Relaxed crystal structures

SiTe2 (P-3m1), relaxed in r2SCAN:
{"group": "P-3m1", "cell": {"a": 3.803, "c": 7.041}, "sites": [["Si", "1a", 0, 0, 0], ["Te", "2d", "1/3", "2/3", 0.2278]]}

MnSiP (Cmce), relaxed in r2SCAN:
{"group": "Cmce", "cell": {"a": 9.849, "b": 7.618, "c": 7.772}, "sites": [["Mn", "8d", 0.2183, 0, 0], ["Mn", "8f", 0, 0.1943, 0.1776], ["Si", "16g", 0.1258, 0.046, 0.7276], ["P", "16g", 0.128, 0.2267, 0.4446]]}

Tc7CuSi13 (Cc), relaxed in r2SCAN:
{"group": "Cc", "cell": {"a": 17.605, "b": 5.69, "c": 14.4, "beta": 126.53}, "sites": [["Tc", "4a", 0.0313, -0.0085, 0.9219], ["Tc", "4a", 0.7799, 0.0021, 0.548], ["Tc", "4a", 0.5327, 0.0049, 0.1778], ["Cu", "4a", 0.2762, -0.0009, 0.7887], ["Tc", "4a", 0.9623, 0.01, 0.07], ["Tc", "4a", 0.2174, 0.0053, 0.4505], ["Tc", "4a", 0.4727, -0.0082, 0.8426], ["Tc", "4a", 0.7207, 0.0027, 0.2067], ["Si", "4a", 0.5559, 0.3759, 0.7769], ["Si", "4a", 0.3759, 0.1423, 0.5874], ["Si", "4a", 0.1961, 0.345, 0.3404], ["Si", "4a", 0.059, 0.3154, 0.048], ["Si", "4a", 0.8838, 0.1676, 0.8692], ["Si", "4a", 0.7161, 0.3392, 0.5994], ["Si", "4a", 0.6147, 0.1766, 0.3717], ["Si", "4a", 0.636, 0.1623, 1.0011], ["Si", "4a", 0.8664, 0.1711, 0.2452], ["Si", "4a", 0.9537, 0.3438, 0.4768], ["Si", "4a", 0.1156, 0.159, 0.6496], ["Si", "4a", 0.2976, 0.3078, 0.914], ["Si", "4a", 0.429, 0.3023, 0.1979]]}

Tc13ZnSi21P (P-1), relaxed in r2SCAN:
{"group": "P-1", "cell": {"a": 5.751, "b": 9.355, "c": 18.922, "alpha": 92.68, "beta": 89.55, "gamma": 107.32}, "sites": [["Tc", "2i", 0.0795, 0.1696, 0.0055], ["Tc", "2i", 0.1625, 0.3293, 0.2432], ["Tc", "2i", 0.2406, 0.4815, 0.4745], ["Tc", "2i", 0.315, 0.6306, 0.7006], ["Tc", "2i", 0.4152, 0.7926, 0.9375], ["Tc", "2i", 0.4674, 0.94, 0.1597], ["Tc", "2i", 0.5489, 0.1028, 0.3996], ["Tc", "2i", 0.621, 0.244, 0.6197], ["Tc", "2i", 0.7097, 0.4046, 0.8591], ["Tc", "2i", 0.7681, 0.5575, 0.0831], ["Tc", "2i", 0.8604, 0.7119, 0.3176], ["Tc", "2i", 0.9343, 0.8625, 0.5444], ["Tc", "2i", 0.0127, 0.0202, 0.7797], ["Si", "2i", 0.3195, 0.9591, 0.038], ["Si", "2i", 0.2558, 0.1578, 0.1453], ["Si", "2i", 0.2839, 0.1445, 0.3088], ["Si", "2i", 0.5047, 0.3527, 0.4202], ["Si", "2i", 0.3105, 0.3137, 0.5578], ["Si", "2i", 0.5853, 0.4708, 0.6785], ["Si", "2i", 0.4545, 0.5901, 0.8234], ["Si", "2i", 0.644, 0.5828, 0.9567], ["Si", "2i", 0.5519, 0.7663, 0.0627], ["Si", "2i", 0.6498, 0.7405, 0.206], ["Si", "2i", 0.7678, 0.9559, 0.3331], ["Si", "2i", 0.6289, 0.9266, 0.4773], ["Si", "2i", 0.9032, 0.1047, 0.5862], ["Si", "2i", 0.7218, 0.139, 0.7269], ["Si", "2i", 0.9531, 0.2041, 0.8738], ["Si", "2i", 0.8539, 0.3795, 0.984], ["Zn", "2i", 0.9838, 0.3379, 0.1196], ["P", "2i", -0.01, 0.5466, 0.2303], ["Si", "2i", 0.9532, 0.5378, 0.3958], ["Si", "2i", 0.2112, 0.7304, 0.5022], ["Si", "2i", 0.0148, 0.7178, 0.6382], ["Si", "2i", 0.266, 0.8323, 0.784], ["Si", "2i", 0.1526, 0.9866, 0.9044]]}

Tc5ZnGa3Si6 (Cc), relaxed in r2SCAN:
{"group": "Cc", "cell": {"a": 8.049, "b": 8.602, "c": 12.196, "beta": 109.16}, "sites": [["Tc", "4a", 0, 0.1274, 0], ["Tc", "4a", 0.5999, 0.1301, 0.2104], ["Tc", "4a", 0.2081, 0.1283, 0.402], ["Tc", "4a", 0.7904, 0.1177, 0.5964], ["Tc", "4a", 0.4044, 0.1215, 0.8032], ["Si", "4a", 0.6683, 0.1264, -0.001], ["Si", "4a", 0.2755, 0.1272, 0.1988], ["Si", "4a", 0.8662, 0.1287, 0.4041], ["Si", "4a", 0.4705, 0.121, 0.6021], ["Si", "4a", 0.0837, 0.124, 0.8111], ["Zn", "4a", 0.3433, 0.1253, 0.0056], ["Ga", "4a", 0.9412, 0.1247, 0.2037], ["Si", "4a", 0.5346, 0.1248, 0.4032], ["Ga", "4a", 0.1363, 0.1245, 0.6022], ["Ga", "4a", 0.742, 0.1232, 0.7998]]}

Tc5ZnGa3Si6 (P-1), relaxed in r2SCAN:
{"group": "P-1", "cell": {"a": 7.062, "b": 7.056, "c": 8, "alpha": 89.97, "beta": 90.06, "gamma": 90.03}, "sites": [["Tc", "2i", 0.4435, 0.1473, 0.2683], ["Tc", "2i", 0.8548, 0.9498, 0.2646], ["Tc", "2i", 0.2471, 0.755, 0.271], ["Tc", "2i", 0.6499, 0.5532, 0.2706], ["Tc", "2i", 0.0537, 0.3454, 0.2683], ["Si", "2i", 0.1509, 0.0502, 0.4193], ["Si", "2i", 0.548, 0.8494, 0.4144], ["Si", "2i", 0.9504, 0.6496, 0.4142], ["Si", "2i", 0.3499, 0.4498, 0.415], ["Si", "2i", 0.75, 0.2511, 0.4081], ["Si", "2i", 0.148, 0.0457, 0.096], ["Ga", "2i", 0.5523, 0.8496, 0.0832], ["Ga", "2i", 0.9505, 0.6507, 0.0832], ["Ga", "2i", 0.3504, 0.4562, 0.0859], ["Zn", "2i", 0.7484, 0.2476, 0.0812]]}

Tc5ZnGa3Si6 (Cm), relaxed in r2SCAN:
{"group": "Im", "cell": {"a": 15.779, "b": 3.159, "c": 7.982, "beta": 89.78}, "sites": [["Tc", "2a", 0, 0, 0.99], ["Tc", "2a", 0.2019, 0, 0.9817], ["Tc", "2a", 0.406, 0, 0.0016], ["Tc", "2a", 0.6047, 0, 0.0251], ["Tc", "2a", 0.8081, 0, 0.0238], ["Ga", "2a", 0.0073, 0, 0.3381], ["Ga", "2a", 0.2067, 0, 0.3405], ["Si", "2a", 0.3994, 0, 0.3395], ["Si", "2a", 0.6037, 0, 0.3386], ["Si", "2a", 0.8054, 0, 0.3481], ["Si", "2a", 0.0016, 0, 0.6668], ["Si", "2a", 0.2045, 0, 0.6712], ["Si", "2a", 0.4056, 0, 0.6701], ["Ga", "2a", 0.6074, 0, 0.6672], ["Zn", "2a", 0.802, 0, 0.6721]]}

Tc5ZnGa3Si6 (P-1), relaxed in r2SCAN:
{"group": "P-1", "cell": {"a": 4.569, "b": 8.001, "c": 11.589, "alpha": 109.95, "beta": 90.37, "gamma": 89.78}, "sites": [["Tc", "2i", 0.75, 0.2725, 0.0067], ["Tc", "2i", 0.2505, 0.3662, 0.1999], ["Tc", "2i", 0.754, 0.8398, 0.2037], ["Tc", "2i", 0.5012, 0.7164, 0.3991], ["Tc", "2i", -0.0052, 0.185, 0.4011], ["Ga", "2i", 0.2515, 0.0858, -0.002], ["Ga", "2i", 0.0014, 0.538, 0.4029], ["Ga", "2i", 0.4964, 0.362, 0.3997], ["Zn", "2i", 0.2607, 0.019, 0.1952], ["Si", "2i", 0.2502, 0.4137, -0.0005], ["Si", "2i", 0.7643, 0.1843, 0.2011], ["Si", "2i", 0.7522, 0.5243, 0.2035], ["Si", "2i", 0.2503, 0.6881, 0.2012], ["Si", "2i", 0.0051, 0.871, 0.3999], ["Si", "2i", 0.4952, 0.0306, 0.3979]]}

Tc5ZnGa3Si6 (C2), relaxed in r2SCAN:
{"group": "I2", "cell": {"a": 8.017, "b": 4.519, "c": 21.984, "beta": 89.76}, "sites": [["Tc", "4c", 0.4981, 0.75, 0.248], ["Tc", "4c", 0.7679, -0.0032, 0.3464], ["Tc", "4c", 0.2316, 0.501, 0.3466], ["Tc", "4c", 0.7719, 0.4984, 0.4501], ["Tc", "4c", 0.2286, -0.0012, 0.4485], ["Si", "4c", 0.3364, 0.2524, 0.2514], ["Si", "4c", 0.6632, 0.2496, 0.252], ["Si", "4c", 0.9143, 0.5005, 0.3487], ["Si", "4c", 0.0814, -0.0031, 0.3489], ["Si", "4c", 0.9148, -0.0013, 0.4491], ["Si", "4c", 0.0848, 0.4982, 0.4489], ["Zn", "4c", 0.5827, 0.498, 0.3513], ["Ga", "4c", 0.4209, -0.0039, 0.3514], ["Ga", "4c", 0.5904, -0.0001, 0.45], ["Ga", "4c", 0.4131, 0.498, 0.4489]]}

Tc5ZnGa3Si6 (P1), relaxed in r2SCAN:
{"group": "P1", "cell": {"a": 4.568, "b": 8.021, "c": 11.12, "alpha": 100.79, "beta": 84.21, "gamma": 89.9}, "sites": [["Tc", "1a", 0.75, 0.25, 0.996], ["Tc", "1a", 0.2476, 0.7499, 0.0051], ["Tc", "1a", 0.9508, 0.5682, 0.1951], ["Tc", "1a", 0.4535, 0.031, 0.1953], ["Tc", "1a", 0.4029, 0.6192, 0.396], ["Tc", "1a", 0.9002, 0.0832, 0.4029], ["Tc", "1a", 0.5984, 0.9156, 0.5978], ["Tc", "1a", 0.1, 0.3815, 0.6039], ["Tc", "1a", 0.052, 0.9679, 0.8056], ["Tc", "1a", 0.5439, 0.4324, 0.8057], ["Zn", "1a", 0.9502, 0.2171, 0.2033], ["Zn", "1a", 0.5513, 0.7822, 0.7977], ["Ga", "1a", 0.456, 0.383, 0.2025], ["Ga", "1a", 0.9059, 0.4364, 0.3986], ["Ga", "1a", 0.4019, 0.2626, 0.3978], ["Ga", "1a", 0.0967, 0.7364, 0.6023], ["Ga", "1a", 0.5942, 0.5644, 0.602], ["Ga", "1a", 0.054, 0.6177, 0.7983], ["Si", "1a", 0.2486, 0.0864, 0.0045], ["Si", "1a", 0.2453, 0.4144, 0.0033], ["Si", "1a", 0.7509, 0.9131, 0.9965], ["Si", "1a", 0.7466, 0.5859, 0.9976], ["Si", "1a", 0.4541, 0.7193, 0.1996], ["Si", "1a", 0.9485, 0.8866, 0.1999], ["Si", "1a", 0.9006, 0.7698, 0.3997], ["Si", "1a", 0.3978, 0.9322, 0.4001], ["Si", "1a", 0.1016, 0.0671, 0.6001], ["Si", "1a", 0.6016, 0.2305, 0.6005], ["Si", "1a", 0.5479, 0.1129, 0.8011], ["Si", "1a", 0.0513, 0.2808, 0.8013]]}
